Relaxed structures from a DFT study of phenol adsorbed on Ru(0001), with a full layer of H in fcc hollows

They can include metastable forms and reference structures, such as a clean host or a free molecule. Learned potentials proposed many of the starting structures, and made any amorphous part.

A slab (C6H22ORu64), relaxed in r2SCAN+rVV10 with the first 32 atoms held:
93
Lattice="10.788 0 0 -5.394 9.3427 0 0 0 28" pbc="T T F"
Ru 0 1.557 5
Ru 2.697 1.557 5
Ru 5.394 1.557 5
Ru 8.091 1.557 5
Ru -1.349 3.893 5
Ru 1.349 3.893 5
Ru 4.045 3.893 5
Ru 6.743 3.893 5
Ru -2.697 6.229 5
Ru 0 6.229 5
Ru 2.697 6.229 5
Ru 5.394 6.229 5
Ru -4.045 8.564 5
Ru -1.349 8.564 5
Ru 1.349 8.564 5
Ru 4.045 8.564 5
Ru 1.349 0.779 7.126
Ru 4.045 0.779 7.126
Ru 6.743 0.779 7.126
Ru 9.44 0.779 7.126
Ru 0 3.114 7.126
Ru 2.697 3.114 7.126
Ru 5.394 3.114 7.126
Ru 8.091 3.114 7.126
Ru -1.349 5.45 7.126
Ru 1.349 5.45 7.126
Ru 4.045 5.45 7.126
Ru 6.743 5.45 7.126
Ru -2.697 7.786 7.126
Ru 0 7.786 7.126
Ru 2.697 7.786 7.126
Ru 5.394 7.786 7.126
Ru 0.005 1.555 9.232
Ru 2.702 1.554 9.232
Ru 5.4 1.554 9.234
Ru 8.095 1.554 9.235
Ru -1.344 3.889 9.232
Ru 1.353 3.892 9.23
Ru 4.05 3.889 9.232
Ru 6.748 3.89 9.237
Ru -2.691 6.226 9.233
Ru 0.005 6.225 9.23
Ru 2.701 6.226 9.23
Ru 5.398 6.226 9.232
Ru -4.041 8.561 9.233
Ru -1.342 8.561 9.229
Ru 1.354 8.561 9.232
Ru 4.05 8.561 9.23
Ru 1.356 0.775 11.337
Ru 4.051 0.771 11.335
Ru 6.75 0.775 11.339
Ru 9.447 0.773 11.337
Ru 0.006 3.11 11.337
Ru 2.704 3.109 11.337
Ru 5.403 3.107 11.337
Ru 8.098 3.111 11.34
Ru -1.341 5.446 11.337
Ru 1.355 5.445 11.336
Ru 4.053 5.447 11.34
Ru 6.752 5.446 11.335
Ru -2.689 7.781 11.336
Ru 0.006 7.782 11.338
Ru 2.704 7.782 11.337
Ru 5.402 7.782 11.338
H -1.324 2.322 12.367
H 1.359 2.333 12.374
H 4.035 2.319 12.361
H 6.754 2.326 12.357
H -2.678 4.675 12.364
H 0.007 4.663 12.375
H 2.713 4.665 12.377
H 5.39 4.676 12.358
H -4.034 7.019 12.37
H -1.339 6.998 12.375
H 1.357 7.006 12.374
H 4.056 6.996 12.378
H -5.384 9.335 12.375
H -2.686 9.337 12.374
H -0.001 9.329 12.368
H 2.716 9.331 12.371
H 5.833 5.476 14.657
O 6.724 5.141 14.812
C 5.49 3.071 14.931
H 4.543 3.598 14.868
C 6.686 3.787 14.915
H 4.588 1.132 15.022
C 5.521 1.685 15.022
C 7.907 3.118 14.989
H -1.964 3.694 14.967
C 6.733 1.008 15.091
H 8.873 1.215 15.125
C 7.921 1.733 15.08
H 1.358 9.269 15.15

A slab (C6H22ORu64), relaxed in r2SCAN+rVV10 with the first 32 atoms held:
93
Lattice="10.788 0 0 -5.394 9.3427 0 0 0 28" pbc="T T F"
Ru 0 1.557 5
Ru 2.697 1.557 5
Ru 5.394 1.557 5
Ru 8.091 1.557 5
Ru -1.349 3.893 5
Ru 1.349 3.893 5
Ru 4.045 3.893 5
Ru 6.743 3.893 5
Ru -2.697 6.229 5
Ru 0 6.229 5
Ru 2.697 6.229 5
Ru 5.394 6.229 5
Ru -4.045 8.564 5
Ru -1.349 8.564 5
Ru 1.349 8.564 5
Ru 4.045 8.564 5
Ru 1.349 0.779 7.126
Ru 4.045 0.779 7.126
Ru 6.743 0.779 7.126
Ru 9.44 0.779 7.126
Ru 0 3.114 7.126
Ru 2.697 3.114 7.126
Ru 5.394 3.114 7.126
Ru 8.091 3.114 7.126
Ru -1.349 5.45 7.126
Ru 1.349 5.45 7.126
Ru 4.045 5.45 7.126
Ru 6.743 5.45 7.126
Ru -2.697 7.786 7.126
Ru 0 7.786 7.126
Ru 2.697 7.786 7.126
Ru 5.394 7.786 7.126
Ru 0.005 1.555 9.233
Ru 2.702 1.554 9.238
Ru 5.399 1.556 9.235
Ru 8.096 1.555 9.23
Ru -1.343 3.891 9.231
Ru 1.354 3.891 9.233
Ru 4.051 3.889 9.235
Ru 6.748 3.891 9.232
Ru -2.691 6.226 9.23
Ru 0.004 6.225 9.229
Ru 2.702 6.226 9.232
Ru 5.4 6.225 9.23
Ru -4.04 8.561 9.232
Ru -1.343 8.562 9.232
Ru 1.354 8.561 9.232
Ru 4.051 8.562 9.233
Ru 1.355 0.776 11.336
Ru 4.055 0.776 11.337
Ru 6.753 0.775 11.335
Ru 9.447 0.776 11.336
Ru 0.008 3.11 11.338
Ru 2.705 3.11 11.34
Ru 5.401 3.11 11.339
Ru 8.099 3.11 11.337
Ru -1.339 5.445 11.336
Ru 1.357 5.445 11.338
Ru 4.055 5.448 11.337
Ru 6.749 5.445 11.337
Ru -2.69 7.78 11.34
Ru 0.009 7.782 11.336
Ru 2.704 7.781 11.337
Ru 5.402 7.783 11.338
H -1.337 2.331 12.376
H 1.346 2.334 12.365
H 4.058 2.334 12.357
H 6.764 2.325 12.368
H -2.691 4.662 12.374
H 0.014 4.665 12.376
H 2.706 4.684 12.367
H 5.405 4.679 12.37
H -4.03 7.005 12.377
H -1.34 7.008 12.376
H 1.356 7.001 12.374
H 4.057 7.002 12.375
H -2.689 9.32 12.359
H 0.029 9.325 12.362
H 2.707 9.338 12.374
H 5.389 9.329 12.37
H -3.566 9.291 14.662
O 1.67 0.887 14.817
C 4.081 0.864 14.929
C 2.859 1.536 14.915
H -1.291 9.123 14.869
H 6.21 1.062 15.017
C 5.263 1.589 15.017
C 2.822 2.928 14.987
H 1.862 3.43 14.968
C 5.237 2.978 15.083
H 6.161 3.539 15.139
C 4.011 3.638 15.074
H 3.978 4.721 15.116

A slab (C6H22ORu64), relaxed in r2SCAN+rVV10 with the first 32 atoms held:
93
Lattice="10.788 0 0 -5.394 9.3427 0 0 0 28" pbc="T T F"
Ru 0 1.557 5
Ru 2.697 1.557 5
Ru 5.394 1.557 5
Ru 8.091 1.557 5
Ru -1.349 3.893 5
Ru 1.349 3.893 5
Ru 4.045 3.893 5
Ru 6.743 3.893 5
Ru -2.697 6.229 5
Ru 0 6.229 5
Ru 2.697 6.229 5
Ru 5.394 6.229 5
Ru -4.045 8.564 5
Ru -1.349 8.564 5
Ru 1.349 8.564 5
Ru 4.045 8.564 5
Ru 1.349 0.779 7.126
Ru 4.045 0.779 7.126
Ru 6.743 0.779 7.126
Ru 9.44 0.779 7.126
Ru 0 3.114 7.126
Ru 2.697 3.114 7.126
Ru 5.394 3.114 7.126
Ru 8.091 3.114 7.126
Ru -1.349 5.45 7.126
Ru 1.349 5.45 7.126
Ru 4.045 5.45 7.126
Ru 6.743 5.45 7.126
Ru -2.697 7.786 7.126
Ru 0 7.786 7.126
Ru 2.697 7.786 7.126
Ru 5.394 7.786 7.126
Ru 0.006 1.554 9.231
Ru 2.703 1.555 9.231
Ru 5.399 1.554 9.23
Ru 8.096 1.554 9.233
Ru -1.343 3.89 9.233
Ru 1.354 3.89 9.232
Ru 4.05 3.89 9.232
Ru 6.747 3.89 9.231
Ru -2.692 6.227 9.233
Ru 0.005 6.227 9.232
Ru 2.702 6.226 9.234
Ru 5.398 6.226 9.234
Ru -4.039 8.562 9.23
Ru -1.343 8.562 9.232
Ru 1.354 8.562 9.232
Ru 4.05 8.562 9.233
Ru 1.356 0.774 11.339
Ru 4.054 0.774 11.338
Ru 6.751 0.774 11.339
Ru 9.447 0.777 11.335
Ru 0.007 3.111 11.337
Ru 2.705 3.112 11.339
Ru 5.402 3.112 11.338
Ru 8.098 3.111 11.337
Ru -1.341 5.447 11.338
Ru 1.356 5.446 11.337
Ru 4.053 5.447 11.338
Ru 6.752 5.446 11.336
Ru -2.69 7.78 11.337
Ru 0.008 7.781 11.339
Ru 2.705 7.781 11.336
Ru 5.401 7.779 11.333
H 0.018 0.007 12.36
H 2.703 0.002 12.371
H 8.099 0.005 12.368
H -1.339 2.331 12.374
H 1.361 2.323 12.377
H 4.057 2.333 12.374
H 6.75 2.33 12.374
H -2.686 4.667 12.375
H 0.011 4.665 12.374
H 2.699 4.66 12.372
H 5.41 4.658 12.367
H -4.03 6.998 12.361
H -1.337 7.002 12.376
H 1.35 6.997 12.372
H 4.06 7 12.358
H 0.01 9.336 12.376
H 1.234 0.117 14.759
H 9.74 0.249 14.94
O -3.988 8.526 14.931
C 5.618 7.856 14.996
C 4.385 8.507 14.998
C 4.498 5.734 15.127
H 6.644 5.979 15.055
C 3.262 6.375 15.125
C 5.676 6.465 15.064
C 3.213 7.763 15.062
H 2.258 8.274 15.056
H 4.548 4.651 15.169
H 2.346 5.798 15.164

A slab (C6H22ORu64), relaxed in r2SCAN+rVV10 with the first 32 atoms held:
93
Lattice="10.788 0 0 -5.394 9.3427 0 0 0 28" pbc="T T F"
Ru 0 1.557 5
Ru 2.697 1.557 5
Ru 5.394 1.557 5
Ru 8.091 1.557 5
Ru -1.349 3.893 5
Ru 1.349 3.893 5
Ru 4.045 3.893 5
Ru 6.743 3.893 5
Ru -2.697 6.229 5
Ru 0 6.229 5
Ru 2.697 6.229 5
Ru 5.394 6.229 5
Ru -4.045 8.564 5
Ru -1.349 8.564 5
Ru 1.349 8.564 5
Ru 4.045 8.564 5
Ru 1.349 0.779 7.126
Ru 4.045 0.779 7.126
Ru 6.743 0.779 7.126
Ru 9.44 0.779 7.126
Ru 0 3.114 7.126
Ru 2.697 3.114 7.126
Ru 5.394 3.114 7.126
Ru 8.091 3.114 7.126
Ru -1.349 5.45 7.126
Ru 1.349 5.45 7.126
Ru 4.045 5.45 7.126
Ru 6.743 5.45 7.126
Ru -2.697 7.786 7.126
Ru 0 7.786 7.126
Ru 2.697 7.786 7.126
Ru 5.394 7.786 7.126
Ru 0.006 1.554 9.235
Ru 2.703 1.555 9.232
Ru 5.398 1.555 9.232
Ru 8.097 1.555 9.231
Ru -1.343 3.89 9.232
Ru 1.354 3.889 9.232
Ru 4.051 3.89 9.231
Ru 6.747 3.889 9.232
Ru -2.692 6.226 9.231
Ru 0.006 6.226 9.232
Ru 2.702 6.225 9.232
Ru 5.4 6.226 9.231
Ru -4.04 8.562 9.233
Ru -1.343 8.562 9.23
Ru 1.353 8.562 9.231
Ru 4.05 8.56 9.237
Ru 1.356 0.776 11.336
Ru 4.055 0.777 11.338
Ru 6.751 0.774 11.337
Ru 9.447 0.776 11.338
Ru 0.009 3.11 11.339
Ru 2.704 3.11 11.338
Ru 5.402 3.111 11.337
Ru 8.099 3.108 11.337
Ru -1.341 5.444 11.336
Ru 1.357 5.447 11.338
Ru 4.053 5.444 11.335
Ru 6.75 5.446 11.336
Ru -2.689 7.782 11.34
Ru 0.01 7.781 11.337
Ru 2.705 7.782 11.338
Ru 5.401 7.78 11.336
H -5.389 9.339 12.347
H -1.336 2.341 12.373
H 1.356 2.34 12.373
H 4.054 2.327 12.376
H 6.757 2.327 12.376
H -2.688 4.664 12.373
H 0.011 4.666 12.374
H 2.708 4.67 12.375
H 5.406 4.672 12.376
H -4.016 6.997 12.368
H -1.341 7.004 12.374
H 1.348 6.996 12.373
H 4.048 6.998 12.356
H -2.677 9.325 12.371
H 0.015 9.337 12.375
H 2.697 9.336 12.361
H -3.49 9.243 14.699
O 1.157 0.488 14.862
H 6.371 7.165 14.943
H 9.617 1.527 15.04
C 5.428 7.699 15.01
C 5.415 9.093 14.984
C 9.603 0.444 15.068
H 4.244 5.919 15.124
C 4.23 7.003 15.116
H 7.478 0.278 15.226
C 3.021 7.686 15.192
C 3.021 9.078 15.173
H 2.089 7.139 15.264

A slab (C6H22ORu64), relaxed in rev-vdW-DF2 with the first 32 atoms held:
93
Lattice="10.8452 0 0 -5.4226 9.3922 0 0 0 28.1484" pbc="T T F"
Ru 0 1.565 5.027
Ru 2.711 1.565 5.027
Ru 5.423 1.565 5.027
Ru 8.134 1.565 5.027
Ru -1.356 3.914 5.027
Ru 1.356 3.914 5.027
Ru 4.066 3.914 5.027
Ru 6.779 3.914 5.027
Ru -2.711 6.262 5.027
Ru 0 6.262 5.027
Ru 2.711 6.262 5.027
Ru 5.423 6.262 5.027
Ru -4.066 8.609 5.027
Ru -1.356 8.609 5.027
Ru 1.356 8.609 5.027
Ru 4.066 8.609 5.027
Ru 1.356 0.783 7.164
Ru 4.066 0.783 7.164
Ru 6.779 0.783 7.164
Ru 9.49 0.783 7.164
Ru 0 3.131 7.164
Ru 2.711 3.131 7.164
Ru 5.423 3.131 7.164
Ru 8.134 3.131 7.164
Ru -1.356 5.479 7.164
Ru 1.356 5.479 7.164
Ru 4.066 5.479 7.164
Ru 6.779 5.479 7.164
Ru -2.711 7.827 7.164
Ru 0 7.827 7.164
Ru 2.711 7.827 7.164
Ru 5.423 7.827 7.164
Ru 0.005 1.563 9.28
Ru 2.716 1.563 9.28
Ru 5.429 1.562 9.281
Ru 8.138 1.562 9.283
Ru -1.35 3.91 9.28
Ru 1.361 3.912 9.279
Ru 4.072 3.91 9.281
Ru 6.784 3.911 9.284
Ru -2.705 6.259 9.281
Ru 0.006 6.258 9.279
Ru 2.716 6.259 9.279
Ru 5.427 6.259 9.28
Ru -4.062 8.607 9.281
Ru -1.349 8.607 9.278
Ru 1.361 8.606 9.281
Ru 4.071 8.607 9.279
Ru 1.363 0.78 11.396
Ru 4.073 0.777 11.394
Ru 6.786 0.78 11.397
Ru 9.497 0.778 11.395
Ru 0.006 3.127 11.396
Ru 2.718 3.126 11.396
Ru 5.431 3.124 11.396
Ru 8.14 3.128 11.398
Ru -1.349 5.476 11.396
Ru 1.362 5.474 11.395
Ru 4.074 5.476 11.398
Ru 6.787 5.476 11.393
Ru -2.704 7.823 11.395
Ru 0.006 7.824 11.396
Ru 2.718 7.824 11.396
Ru 5.43 7.823 11.397
H -1.335 2.338 12.434
H 1.365 2.345 12.442
H 4.063 2.334 12.433
H 6.79 2.341 12.43
H -2.696 4.7 12.433
H 0.006 4.689 12.442
H 2.726 4.69 12.444
H 5.42 4.697 12.428
H -1.346 7.037 12.443
H 1.364 7.044 12.442
H 4.077 7.035 12.445
H -4.056 7.053 12.438
H -5.414 9.386 12.443
H -2.7 9.387 12.441
H 0.001 9.383 12.437
H 2.727 9.383 12.439
H 5.779 5.449 14.796
O 6.7 5.165 14.938
H 4.609 3.474 15.001
C 6.748 3.803 15.035
H 4.818 1.002 15.149
C 5.719 1.619 15.144
C 5.597 3.006 15.055
C 8.015 3.211 15.099
H -1.945 3.85 15.074
C 6.978 1.021 15.206
H 9.112 1.366 15.228
C 8.121 1.825 15.189
H 1.645 9.328 15.265

A slab (C6H22ORu64), relaxed in vdW-DF2 with the first 32 atoms held:
93
Lattice="11.1785 0 0 -5.5893 9.6809 0 0 0 29.0136" pbc="T T F"
Ru 0 1.613 5.181
Ru 2.795 1.613 5.181
Ru 5.589 1.613 5.181
Ru 8.384 1.613 5.181
Ru -1.398 4.034 5.181
Ru 1.398 4.034 5.181
Ru 4.191 4.034 5.181
Ru 6.987 4.034 5.181
Ru -2.795 6.455 5.181
Ru 0 6.455 5.181
Ru 2.795 6.455 5.181
Ru 5.589 6.455 5.181
Ru -4.191 8.874 5.181
Ru -1.398 8.874 5.181
Ru 1.398 8.874 5.181
Ru 4.191 8.874 5.181
Ru 1.398 0.807 7.384
Ru 4.191 0.807 7.384
Ru 6.987 0.807 7.384
Ru 9.782 0.807 7.384
Ru 0 3.227 7.384
Ru 2.795 3.227 7.384
Ru 5.589 3.227 7.384
Ru 8.384 3.227 7.384
Ru -1.398 5.647 7.384
Ru 1.398 5.647 7.384
Ru 4.191 5.647 7.384
Ru 6.987 5.647 7.384
Ru -2.795 8.068 7.384
Ru 0 8.068 7.384
Ru 2.795 8.068 7.384
Ru 5.589 8.068 7.384
Ru 0.005 1.611 9.566
Ru 2.8 1.611 9.566
Ru 5.595 1.61 9.566
Ru 8.389 1.61 9.567
Ru -1.392 4.03 9.566
Ru 1.402 4.032 9.565
Ru 4.196 4.031 9.564
Ru 6.992 4.031 9.568
Ru -2.788 6.451 9.566
Ru 0.006 6.45 9.565
Ru 2.8 6.451 9.565
Ru 5.594 6.451 9.566
Ru -4.187 8.871 9.567
Ru -1.391 8.871 9.564
Ru 1.403 8.87 9.566
Ru 4.197 8.871 9.565
Ru 1.403 0.804 11.747
Ru 4.197 0.801 11.745
Ru 6.992 0.803 11.746
Ru 9.787 0.802 11.747
Ru 0.005 3.223 11.748
Ru 2.801 3.223 11.747
Ru 5.596 3.222 11.743
Ru 8.39 3.225 11.746
Ru -1.392 5.643 11.748
Ru 1.403 5.643 11.747
Ru 4.198 5.644 11.749
Ru 6.994 5.644 11.745
Ru -2.787 8.064 11.747
Ru 0.005 8.065 11.748
Ru 2.8 8.065 11.747
Ru 5.596 8.064 11.748
H -1.385 2.413 12.767
H 1.404 2.419 12.771
H 4.187 2.411 12.761
H 6.991 2.417 12.753
H -2.783 4.84 12.763
H 0.004 4.835 12.771
H 2.806 4.836 12.773
H 5.586 4.844 12.759
H -4.186 7.267 12.768
H -1.391 7.256 12.771
H 1.402 7.261 12.77
H 4.199 7.253 12.773
H -5.584 9.676 12.771
H -2.787 9.678 12.771
H 0 9.675 12.767
H 2.805 9.675 12.769
H 6.083 5.654 15.342
H 4.705 3.792 15.524
O 6.967 5.268 15.451
C 5.628 3.225 15.589
C 8.061 3.164 15.641
H 9.003 3.696 15.615
C 6.863 3.889 15.566
H 4.641 1.319 15.699
C 5.596 1.829 15.69
C 8.014 1.771 15.741
H 6.756 0.016 15.831
C 6.786 1.096 15.762
H 8.94 1.211 15.789
